Relaxed structures from a DFT study of these cases:
- Al on Zn's site with added H near the interface of amorphous Al2O3 on amorphous InGaZn4O7
- Al on Zn's site near the interface of amorphous Al2O3 on amorphous InGaZn4O7

They can include metastable forms and reference structures, such as a clean host or a free molecule. Learned potentials proposed many of the starting structures, and made any amorphous part.

A periodic cell (Al53Ga11HIn11O155Zn43, charge +2), relaxed in r2SCAN:
274
Lattice="11 0 0 0 11 0 0 0 25.5228" pbc="T T T"
O 2.182 0.314 0.019
Al 3.62 1.351 0.038
Zn 3.563 4.377 0.041
Zn 0.549 1.316 0.188
O 5.516 3.888 0.169
O 8.557 7.752 0.192
Zn 2.284 6.934 0.332
Al 10.678 4.574 0.35
Zn 10.522 7.896 0.409
Zn 5.093 8.646 0.397
Ga 6.647 0.505 0.509
In 7.552 5.824 0.647
O 7.003 9.734 0.603
O 3.208 8.824 0.787
Zn 8.622 2.33 1.395
O 3.007 5.592 1.443
O 6.032 7.203 1.45
O 3.96 1.899 1.692
O 10.423 1.573 1.837
O 6.88 1.387 2.115
O 7.761 4.008 2.061
O 10.849 4.48 2.149
O 0.876 7.607 2.078
In 7.753 8.463 2.142
In 5.704 3.206 2.26
Zn 4.473 6.519 2.372
Zn 1.361 5.711 2.557
O 8.742 6.638 2.619
Zn 2.356 8.892 2.607
Zn 10.694 10.916 2.787
Ga 3.064 0.974 3.025
O 9.543 9.378 3.012
O 1.679 10.701 3.026
Zn 0.353 2.788 3.159
O 4.909 4.89 3.334
Zn 10.485 7.671 3.474
In 8.963 4.822 3.623
O 3.817 7.919 3.605
O 6.973 9.584 3.704
Zn 6.352 0.612 3.819
O 2.179 2.443 3.818
O 4.421 10.991 3.79
O 5.456 2.501 4.411
O 1.97 5.483 4.434
Zn 5.23 9.02 4.408
O 10.225 3.395 4.716
In 3.46 3.871 4.652
Ga 8.684 10.023 4.656
O 10.324 0.182 4.82
Zn 5.784 5.788 4.827
O 1.007 8.434 4.794
O 9.98 6.375 5.08
Zn 2.661 7.298 5.062
Zn 1.138 10.404 5.063
O 7.602 5.017 5.277
O 7.697 0.474 5.353
Zn 4.343 0.644 5.638
O 6.425 7.402 5.593
In 0.405 4.859 5.733
Zn 9.469 1.615 5.904
Ga 8.197 6.87 5.915
O 8.949 8.706 5.956
O 2.487 0.305 6.149
O 4.679 4.701 6.096
In 6.478 3.269 6.162
O 5.001 9.787 6.199
In 10.872 8.033 6.519
O 1.848 3.63 6.671
O 3.348 7.694 6.824
Zn 6.623 10.815 6.847
Zn 1.552 1.702 6.983
O 5.446 1.488 7.052
O 8.247 2.517 7.154
Zn 5.405 8.133 7.201
Zn 2.981 9.64 7.285
O 0.614 6.226 7.415
O 10.751 1.509 7.597
O 0.944 9.426 7.559
O 8.72 6.814 7.775
Zn 4.705 5.161 7.974
O 6.251 4.026 8.216
Zn 2.372 6.864 8.223
O 6.748 9.632 8.364
Ga 2.002 3.89 8.521
Zn 0.122 10.838 8.539
Zn 4.255 1.246 8.558
Zn 9.731 2.872 8.559
O 5.694 6.776 8.575
Zn 7.008 2.313 8.743
Zn 7.334 5.575 8.751
Zn 10.278 5.716 8.816
O 2.603 2.183 8.895
O 3.919 10.342 8.889
In 8.345 8.55 8.996
O 3.143 5.178 9.135
O 0.412 4.072 9.417
O 8.82 4.492 9.422
O 9.59 10.115 9.649
O 5.72 1.406 9.94
O 2.421 7.743 9.894
Zn 5.696 10.255 9.995
O 8.588 2.023 10.083
O 1.254 0.046 10.172
O 10.473 7.068 10.291
Zn 5.59 7.289 10.415
O 7.685 7.147 10.476
In 2.907 9.653 10.613
Ga 8.597 0.327 10.768
In 2.184 1.773 10.975
Ga 8.392 3.664 11.119
Ga 1.149 7.266 11.069
Zn 3.482 5.137 11.2
O 4.811 8.863 11.245
O 7.235 10.245 11.219
Zn 10.956 10.202 11.313
Ga 5.421 2.494 11.384
O 6.595 3.939 11.386
Zn 0.349 4.43 11.388
Al 9.119 6.805 11.405
O 3.723 3.222 11.524
O 3.481 0.327 11.789
O 9.5 5.107 11.889
O 4.953 6.167 11.938
O 1.678 5.762 12.05
O 1.098 8.849 11.994
O 0.626 2.656 12.078
O 9.716 0.297 12.236
O 9.277 8.168 12.659
Zn 6.445 5.337 12.835
O 8.469 2.657 12.851
Zn 4.643 7.846 12.967
Zn 7.372 9.585 12.951
O 5.654 1.6 13.098
Ga 10.163 1.933 13.102
H 8.824 7.599 13.341
Al 4.106 0.545 13.396
Zn 0.083 8.55 13.647
O 7.937 6.284 13.759
Zn 9.565 5.281 13.927
O 2.928 7.549 13.853
Ga 7.1 2.43 14.097
Zn 4.289 3.281 14.054
Al 1.966 6.057 14.054
O 6.251 8.325 14.097
O 3.168 1.694 14.224
Zn 1.536 2.709 14.156
O 2.694 4.423 14.216
O 0.176 6.68 14.24
O 6.164 4.066 14.336
O 4.184 10.003 14.325
O 0.204 1.243 14.378
O 10.519 3.744 14.383
O 7.153 10.607 14.594
O 1.208 9.643 14.789
Al 2.821 8.935 14.942
Al 7.416 7.371 15.127
Al 5.707 9.788 15.305
Al 0.342 0.003 15.539
O 7.795 1.873 15.722
Al 8.107 0.163 15.947
O 8.959 7.861 15.851
O 9.694 10.414 15.913
O 4.299 5.67 16.013
O 1.779 5.976 15.976
O 4.567 3.223 16.147
Al 10.738 3.767 16.117
Al 5.853 4.741 16.089
Al 0.17 6.703 16.077
Al 2.927 4.415 16.155
O 1.469 3.232 16.253
O 6.717 6.347 16.31
O 5.296 0.138 16.568
O 10.06 5.418 16.573
O 3.157 8.431 16.576
O 6.362 8.862 16.681
O 0.889 0.517 17.042
O 7.388 4.13 16.963
O 0.308 8.2 17.045
Al 9.703 8.977 16.97
Al 4.813 1.772 17.122
O 9.829 2.851 17.239
Al 3.5 6.452 17.446
Al 1.592 1.976 17.541
Al 7.949 2.504 17.519
Al 8.521 5.343 17.569
O 7.725 0.011 17.697
Al 1.905 8.654 17.835
O 3.263 1.522 17.943
O 3.036 4.701 17.938
Al 6.387 7.441 17.851
Al 6.079 10.243 17.999
O 6.151 2.324 18.195
O 4.992 6.533 18.475
O 7.768 6.588 18.589
O 2.389 7.184 18.615
O 9.462 9.428 18.669
O 2.208 10.037 18.841
O 1.067 2.921 18.928
O 8.763 1.89 19.095
Al 10.179 3.058 19.118
O 9.156 4.561 19.104
O 5.96 8.81 19.076
O 5.086 0.131 19.332
Al 8.939 0.134 19.256
Al 3.322 0.337 19.266
Al 2.49 4.165 19.508
Al 5.737 3.078 19.724
O 3.934 3.087 20.107
O 6.446 4.673 20.063
O 1.112 5.284 20.07
Al 5.176 5.903 20.117
O 0.714 8.405 20.131
Al 9.986 8.492 20.066
Al 8.174 5.61 20.176
O 10.662 0.25 20.262
Al 1.998 6.951 20.335
Al 1.17 10.137 20.427
O 9.335 6.977 20.48
O 3.545 5.561 20.645
Al 5.02 8.627 20.579
O 7.741 10.785 20.554
O 2.435 0.418 20.798
Al 6.098 0.332 20.887
O 10.51 3.024 20.954
O 3.288 8.325 20.974
O 5.904 2.059 21.155
O 5.844 7.147 21.199
Al 0.544 4.363 21.432
O 9.513 9.178 21.649
Al 10.733 1.422 21.678
O 5.282 9.967 21.67
Al 4.258 2.619 21.854
O 2.162 3.759 22.049
O 8.354 5.543 22.041
O 1.809 6.637 22.145
Al 9.017 7.292 22.203
Al 8.393 10.469 22.232
O 0.944 10.055 22.359
O 9.22 1.115 22.52
Al 3.266 5.33 22.518
Al 2.342 0.31 22.588
O 3.957 1.137 22.779
O 4.702 4.08 22.815
Al 2.951 8.068 22.751
O 6.824 0.313 22.992
O 1.054 1.602 22.951
O 10.771 4.81 22.979
O 7.62 7.936 23.017
Al 5.959 7.22 23.095
O 4.193 6.83 23.166
O 10.418 7.492 23.302
O 7.541 3.373 23.402
Al 8.944 4.571 23.35
Al 10.608 9.311 23.381
Al 5.059 10.555 23.397
Al 7.888 1.653 23.546
O 3.246 9.842 23.5
Al 0.801 6.351 23.665
Al 1.63 3.255 23.776
O 8.955 9.944 23.905
Al 6.03 4.213 23.997
O 2.27 5.089 24.101
O 5.75 8.867 24.114
O 6.518 5.879 24.217
O 1.919 7.866 24.233
Al 7.694 8.886 24.567
O 3.015 2.731 24.749
Al 2.118 9.566 25.025
O 5.048 0.409 25.095
O 0.388 3.152 25.118
O 9.065 4.726 25.137
O 0.291 9.553 25.096
O 8.02 1.472 25.275
O 0.343 6.138 25.441

A periodic cell (Al53Ga11HIn11O155Zn43), relaxed in r2SCAN:
274
Lattice="11 0 0 0 11 0 0 0 25.5228" pbc="T T T"
O 2.172 0.32 0.013
Zn 3.555 4.391 0.044
Al 3.614 1.354 0.056
Zn 0.551 1.331 0.218
O 5.507 3.885 0.174
O 8.557 7.758 0.176
Al 10.679 4.578 0.35
Zn 2.249 6.962 0.371
Zn 10.514 7.902 0.434
Zn 5.082 8.637 0.389
Ga 6.644 0.509 0.513
O 7.008 9.74 0.584
In 7.56 5.825 0.664
O 3.2 8.837 0.794
Zn 8.613 2.325 1.417
O 2.991 5.601 1.447
O 6.012 7.205 1.439
O 3.947 1.891 1.708
O 10.417 1.575 1.845
O 6.869 1.388 2.116
O 7.752 4.002 2.071
O 10.848 4.484 2.142
O 0.867 7.613 2.085
In 7.746 8.466 2.128
In 5.686 3.214 2.281
Zn 4.457 6.53 2.388
Zn 1.349 5.713 2.583
O 8.707 6.622 2.574
Zn 2.35 8.912 2.636
Zn 10.721 10.916 2.814
O 9.535 9.386 2.97
O 1.671 10.7 3.043
Ga 3.043 0.975 3.059
Zn 0.334 2.798 3.175
O 4.876 4.902 3.347
Zn 10.484 7.7 3.521
In 8.943 4.84 3.644
O 3.796 7.925 3.622
O 6.948 9.59 3.669
Zn 6.321 0.628 3.834
O 2.165 2.466 3.81
O 4.412 10.997 3.799
O 5.464 2.525 4.398
O 1.943 5.491 4.453
Zn 5.24 8.995 4.45
Ga 8.649 10.04 4.614
O 10.204 3.4 4.715
In 3.425 3.88 4.691
O 10.281 0.195 4.802
O 0.942 8.403 4.827
Zn 5.737 5.798 4.854
O 9.952 6.343 5.055
Zn 2.617 7.319 5.082
Zn 1.028 10.362 5.244
O 7.566 5.05 5.279
O 7.66 0.466 5.352
O 6.367 7.421 5.606
Zn 4.329 0.624 5.658
In 0.373 4.862 5.764
O 8.928 8.682 5.832
Zn 9.448 1.612 5.915
Ga 8.146 6.896 5.927
O 2.477 0.336 6.135
O 4.652 4.706 6.119
In 6.461 3.279 6.174
O 5.003 9.8 6.212
In 10.782 8.001 6.586
O 1.845 3.644 6.673
O 3.309 7.735 6.832
Zn 6.619 10.831 6.89
O 5.422 1.505 7.037
Zn 1.552 1.708 7.019
O 8.225 2.52 7.132
Zn 5.403 8.184 7.277
Zn 2.933 9.659 7.317
O 0.573 6.22 7.444
O 0.827 9.588 7.368
O 10.736 1.539 7.585
O 8.756 6.923 7.76
Zn 4.726 5.191 8.008
O 6.278 4.075 8.202
Zn 2.37 6.835 8.216
O 6.723 9.601 8.374
Zn 9.739 2.92 8.538
Ga 1.994 3.898 8.537
Zn 4.236 1.259 8.558
O 5.684 6.806 8.614
Zn 0.097 10.879 8.601
Zn 7.018 2.37 8.768
Zn 7.347 5.637 8.813
O 2.564 2.177 8.895
O 3.845 10.374 8.891
Zn 10.266 5.794 8.955
O 3.141 5.188 9.131
In 8.321 8.565 9.142
O 0.414 4.087 9.431
O 8.83 4.511 9.368
O 9.564 10.152 9.649
O 2.181 7.83 9.779
O 5.69 1.458 9.898
O 8.605 2.091 10.045
Zn 5.642 10.265 10.036
O 1.157 0.029 10.247
O 10.375 7.086 10.437
O 7.714 7.043 10.468
Zn 5.662 7.322 10.504
In 2.817 9.654 10.642
Ga 8.604 0.417 10.774
In 2.152 1.743 10.991
Ga 8.413 3.718 11.102
Ga 1.085 7.293 11.106
Zn 3.466 5.133 11.214
O 4.685 8.863 11.17
O 7.193 10.423 11.191
Ga 5.409 2.505 11.368
O 6.599 3.942 11.352
Zn 0.358 4.452 11.396
Zn 10.808 10.012 11.389
O 3.706 3.215 11.515
Al 8.995 6.917 11.731
O 3.497 0.345 11.79
O 9.532 5.094 11.876
O 4.921 6.145 11.927
O 1.698 5.774 12.039
O 0.686 2.703 12.139
O 1.191 8.858 12.058
O 9.756 0.396 12.195
H 6.675 8.143 12.327
O 9.403 8.488 12.534
O 8.478 2.676 12.81
Zn 6.429 5.35 12.794
Zn 7.572 9.407 12.821
Zn 4.806 7.882 12.983
O 5.655 1.632 13.091
Ga 10.186 1.971 13.123
Al 4.144 0.516 13.399
O 8.026 6.331 13.527
Zn 10.98 8.547 13.678
O 2.99 7.52 13.827
Zn 9.63 5.268 13.885
Ga 7.125 2.448 14.042
Zn 4.316 3.263 14.038
Al 2.009 6.066 14.022
Zn 1.583 2.667 14.153
O 2.724 4.417 14.225
O 0.207 6.626 14.219
O 3.213 1.659 14.263
O 6.209 4.088 14.322
O 4.213 9.983 14.325
O 0.236 1.208 14.374
O 10.463 3.671 14.388
O 7.165 10.362 14.542
O 5.962 7.996 14.574
O 1.207 9.57 14.83
Al 2.852 8.894 14.9
Al 7.526 7.277 15.026
Al 5.724 9.608 15.348
Al 0.349 10.961 15.53
O 7.772 1.779 15.63
O 9.082 7.772 15.799
Al 8.072 0.065 15.861
O 9.692 10.37 15.91
O 4.393 5.653 16.032
O 1.825 5.998 15.979
O 4.593 3.196 16.127
Al 10.71 3.699 16.113
Al 2.957 4.425 16.139
Al 5.916 4.691 16.082
Al 0.16 6.667 16.056
O 1.472 3.231 16.243
O 7.002 6.222 16.334
O 5.321 0.07 16.584
O 10.061 5.351 16.551
O 3.207 8.412 16.561
O 6.592 8.925 16.822
Al 9.724 8.927 16.948
O 0.897 0.487 17.036
O 7.393 3.986 16.983
Al 4.811 1.725 17.077
O 0.326 8.151 17.08
O 9.841 2.728 17.23
Al 3.547 6.477 17.409
Al 1.59 1.959 17.514
Al 7.941 2.335 17.513
Al 8.436 5.339 17.48
O 7.771 0.165 17.679
Al 1.936 8.638 17.803
O 3.265 1.5 17.921
O 3.075 4.71 17.924
Al 6.472 7.484 17.901
Al 6.143 10.273 18.036
O 6.116 2.255 18.199
O 5.05 6.565 18.449
O 7.797 6.581 18.634
O 2.449 7.193 18.619
O 9.437 9.416 18.649
O 2.221 10.016 18.832
O 1.08 2.919 18.905
O 9.181 4.565 19.045
Al 10.172 3.061 19.09
O 5.992 8.834 19.134
Al 3.328 0.324 19.249
O 8.764 1.909 19.168
Al 8.967 0.149 19.254
O 5.085 0.121 19.358
Al 2.495 4.154 19.467
Al 5.732 3.065 19.699
O 6.451 4.656 20.041
Al 9.995 8.476 20.041
O 3.926 3.086 20.099
O 1.144 5.282 20.06
Al 8.227 5.585 20.145
Al 5.204 5.908 20.091
O 0.724 8.396 20.132
O 10.674 0.239 20.254
Al 2.029 6.948 20.326
Al 1.184 10.12 20.415
O 9.397 6.946 20.485
O 7.742 10.792 20.543
O 3.575 5.575 20.644
Al 5.026 8.632 20.601
O 2.439 0.407 20.787
Al 6.098 0.338 20.895
O 10.534 3.032 20.939
O 3.293 8.337 20.991
O 5.899 2.065 21.152
O 5.843 7.142 21.208
Al 0.566 4.367 21.422
O 9.505 9.168 21.625
Al 10.74 1.43 21.659
O 5.29 9.971 21.69
Al 4.254 2.627 21.844
O 8.357 5.533 22.026
O 2.178 3.758 22.052
O 1.822 6.632 22.143
Al 9.026 7.287 22.189
Al 8.403 10.472 22.213
O 0.947 10.05 22.357
O 9.23 1.119 22.511
Al 3.279 5.331 22.511
Al 2.343 0.31 22.578
O 3.954 1.142 22.772
O 4.708 4.078 22.819
Al 2.957 8.065 22.76
O 1.059 1.604 22.935
O 6.833 0.319 22.991
O 10.779 4.809 22.968
O 7.628 7.925 23.013
Al 5.967 7.21 23.093
O 4.199 6.828 23.178
Al 8.948 4.574 23.345
O 10.426 7.49 23.29
O 7.548 3.37 23.406
Al 10.614 9.304 23.377
Al 5.058 10.562 23.403
Al 7.902 1.651 23.549
O 3.246 9.846 23.507
Al 0.81 6.351 23.664
Al 1.636 3.256 23.774
O 8.96 9.942 23.885
Al 6.033 4.208 24.005
O 2.271 5.088 24.097
O 5.754 8.864 24.11
O 6.527 5.872 24.22
O 1.925 7.864 24.237
Al 7.696 8.888 24.555
O 3.014 2.733 24.759
Al 2.113 9.571 25.026
O 5.044 0.418 25.095
O 0.387 3.155 25.112
O 9.068 4.73 25.132
O 0.289 9.545 25.092
O 8.025 1.472 25.278
O 0.338 6.144 25.436

A periodic cell (Al53Ga11HIn11O155Zn43, charge +2), relaxed in r2SCAN:
274
Lattice="11 0 0 0 11 0 0 0 25.5228" pbc="T T T"
O 2.189 0.326 0.03
Zn 3.581 4.402 0.038
Al 3.629 1.364 0.05
Zn 0.573 1.349 0.217
O 5.536 3.911 0.164
O 8.565 7.755 0.183
Zn 2.281 6.954 0.345
Al 10.697 4.591 0.354
Zn 10.53 7.905 0.418
Zn 5.102 8.646 0.381
Ga 6.656 0.515 0.513
In 7.559 5.824 0.635
O 7.015 9.742 0.596
O 3.216 8.835 0.789
Zn 8.624 2.343 1.406
O 3.009 5.607 1.45
O 6.032 7.204 1.44
O 3.967 1.904 1.707
O 10.429 1.592 1.847
O 6.88 1.393 2.123
O 7.766 4.025 2.069
O 10.861 4.498 2.148
O 0.873 7.625 2.097
In 7.751 8.466 2.137
In 5.708 3.225 2.272
Zn 4.474 6.537 2.385
Zn 1.363 5.729 2.58
O 8.757 6.653 2.62
Zn 2.368 8.902 2.618
Zn 10.688 10.931 2.793
Ga 3.062 0.986 3.043
O 9.534 9.393 3.004
O 1.676 10.707 3.039
Zn 0.342 2.818 3.179
O 4.904 4.911 3.352
Zn 10.48 7.688 3.509
O 3.806 7.92 3.639
In 8.946 4.854 3.655
O 6.952 9.562 3.71
Zn 6.329 0.613 3.827
O 2.171 2.454 3.83
O 4.409 10.997 3.818
O 5.454 2.519 4.408
O 1.943 5.497 4.466
Zn 5.237 8.99 4.478
Ga 8.665 10.021 4.648
O 10.211 3.42 4.727
In 3.438 3.893 4.657
O 10.302 0.189 4.82
O 0.983 8.435 4.842
Zn 5.747 5.817 4.866
O 9.954 6.379 5.122
Zn 2.646 7.309 5.106
Zn 1.117 10.405 5.069
O 7.57 5.058 5.297
O 7.664 0.452 5.366
Zn 4.314 0.618 5.668
O 6.368 7.414 5.691
In 0.374 4.888 5.783
Zn 9.435 1.607 5.906
O 8.932 8.7 5.929
Ga 8.159 6.9 5.98
O 4.634 4.72 6.118
O 2.453 0.304 6.171
In 6.443 3.287 6.157
O 4.95 9.772 6.253
In 10.831 8.059 6.576
O 1.812 3.637 6.703
O 3.322 7.668 6.887
Zn 6.605 10.776 6.862
Zn 1.499 1.709 6.967
O 5.424 1.472 7.068
O 8.215 2.535 7.126
Zn 5.379 8.127 7.327
Zn 2.941 9.626 7.319
O 0.542 6.25 7.49
O 10.71 1.503 7.6
O 0.92 9.437 7.618
O 8.64 6.875 7.857
Zn 4.654 5.179 8.007
O 6.203 4.034 8.2
Zn 2.316 6.852 8.28
O 6.71 9.571 8.378
Zn 4.198 1.238 8.547
Zn 9.707 2.915 8.515
Ga 1.96 3.875 8.556
Zn 0.088 10.855 8.589
Zn 6.969 2.328 8.715
Zn 7.272 5.582 8.774
O 5.622 6.764 8.751
O 2.551 2.161 8.934
Zn 10.201 5.802 8.945
O 3.836 10.337 8.952
O 3.104 5.152 9.194
In 8.251 8.508 9.233
O 0.351 4.069 9.405
O 8.769 4.503 9.38
O 9.536 10.117 9.65
O 5.685 1.408 9.918
Zn 5.661 10.295 9.944
O 8.563 2.047 10.033
O 2.344 7.718 9.951
O 1.116 0.034 10.284
O 10.326 7.085 10.476
Ga 8.528 0.36 10.691
Zn 5.569 7.142 10.661
O 7.601 7.12 10.697
In 2.764 9.648 10.656
In 2.146 1.73 11.005
Ga 8.388 3.681 11.073
Ga 1.048 7.268 11.129
O 4.775 8.863 11.178
O 7.191 10.252 11.198
O 6.57 3.915 11.317
Zn 3.425 5.118 11.267
Ga 5.392 2.471 11.374
Zn 0.304 4.404 11.354
Zn 10.775 10.04 11.37
O 3.699 3.19 11.582
O 3.468 0.292 11.822
Al 8.978 6.89 11.802
O 9.499 5.049 11.87
O 0.609 2.646 12.097
O 1.618 5.728 12.058
O 1.132 8.857 12.053
H 5.024 9.009 12.101
O 4.871 6.086 12.187
O 9.56 0.29 12.252
O 9.351 8.472 12.618
O 8.442 2.665 12.819
Zn 6.529 5.256 12.754
Zn 7.981 9.808 12.931
O 5.641 1.593 13.1
Ga 10.132 1.923 13.102
Al 4.106 0.516 13.43
O 8.046 6.309 13.504
Zn 10.973 8.562 13.687
Zn 9.602 5.175 13.869
O 2.848 7.462 13.883
Zn 4.286 3.267 14.007
Al 1.829 6.007 13.996
Ga 7.1 2.41 14.067
Zn 1.534 2.634 14.144
Zn 4.662 6.836 14.079
O 2.687 4.416 14.187
O 0.089 6.625 14.172
O 0.222 1.136 14.292
O 3.192 1.67 14.288
O 6.198 4.065 14.312
O 6.141 8.095 14.285
O 4.191 9.962 14.321
O 10.484 3.623 14.39
O 7.192 10.467 14.547
O 1.184 9.577 14.83
Al 2.809 8.902 14.889
Al 7.601 7.301 14.98
Al 5.745 9.646 15.248
Al 0.324 10.966 15.526
O 7.776 1.817 15.671
O 4.376 5.766 15.838
O 9.128 7.771 15.808
Al 8.064 0.109 15.931
O 1.694 5.94 15.914
O 9.669 10.377 15.907
Al 0.057 6.704 16.022
O 4.583 3.28 16.13
Al 10.717 3.714 16.12
Al 2.877 4.444 16.083
Al 5.92 4.699 16.066
O 1.467 3.21 16.215
O 6.932 6.272 16.233
O 5.341 0.123 16.523
O 10.021 5.349 16.52
O 3.187 8.359 16.535
O 6.507 8.907 16.718
O 0.87 0.508 17.02
O 7.385 4.044 16.972
Al 9.737 8.953 16.973
Al 4.819 1.769 17.058
O 0.328 8.16 17.068
O 9.831 2.76 17.232
Al 3.551 6.527 17.379
Al 1.597 1.958 17.505
Al 7.941 2.403 17.529
Al 8.472 5.332 17.504
O 7.744 0.113 17.705
O 3.09 4.772 17.832
Al 6.466 7.479 17.835
Al 1.921 8.638 17.817
O 3.274 1.51 17.89
Al 6.101 10.272 17.992
O 6.127 2.294 18.176
O 5.077 6.498 18.355
O 7.806 6.599 18.57
O 2.473 7.203 18.612
O 9.446 9.433 18.654
O 2.231 10.039 18.799
O 1.098 2.961 18.862
O 9.186 4.575 19.05
Al 10.185 3.067 19.095
O 5.941 8.813 19.055
Al 3.34 0.342 19.234
O 8.759 1.918 19.15
O 5.096 0.129 19.328
Al 8.958 0.157 19.268
Al 2.519 4.202 19.404
Al 5.74 3.09 19.692
O 3.932 3.128 20.042
O 6.474 4.682 20.02
O 1.167 5.29 20.042
Al 10.006 8.502 20.049
Al 8.223 5.606 20.145
Al 5.221 5.929 20.053
O 0.738 8.411 20.093
O 10.679 0.254 20.238
Al 2.05 6.961 20.323
Al 1.194 10.139 20.403
O 9.363 6.985 20.462
O 7.743 10.79 20.547
O 3.591 5.604 20.601
Al 5.029 8.657 20.577
O 2.447 0.429 20.765
Al 6.103 0.361 20.89
O 10.569 3.028 20.919
O 3.297 8.36 20.97
O 5.878 2.085 21.13
O 5.863 7.167 21.162
Al 0.613 4.356 21.408
O 9.532 9.189 21.632
Al 10.753 1.43 21.663
O 5.294 9.988 21.671
Al 4.212 2.663 21.819
O 2.234 3.749 22.041
O 8.393 5.538 22.018
O 1.841 6.639 22.127
Al 9.039 7.293 22.186
Al 8.404 10.477 22.221
O 0.961 10.065 22.335
O 9.238 1.125 22.506
Al 3.309 5.352 22.497
Al 2.357 0.326 22.565
Al 2.972 8.089 22.747
O 3.958 1.164 22.752
O 4.729 4.103 22.79
O 1.073 1.619 22.931
O 6.837 0.338 22.978
O 10.821 4.796 22.954
O 7.642 7.943 22.997
O 4.22 6.854 23.141
Al 5.983 7.231 23.072
Al 8.982 4.572 23.335
O 10.445 7.492 23.275
O 7.57 3.381 23.394
Al 10.625 9.314 23.366
Al 5.069 10.582 23.393
Al 7.913 1.662 23.547
O 3.258 9.865 23.498
Al 0.832 6.357 23.652
Al 1.655 3.272 23.775
O 8.967 9.949 23.89
Al 6.05 4.221 23.98
O 2.3 5.103 24.083
O 5.771 8.88 24.102
O 6.538 5.888 24.194
O 1.946 7.874 24.223
Al 7.707 8.892 24.558
O 3.035 2.746 24.756
Al 2.129 9.58 25.023
O 5.059 0.43 25.089
O 0.412 3.17 25.117
O 9.09 4.742 25.123
O 0.305 9.55 25.08
O 8.031 1.482 25.278
O 0.364 6.153 25.429
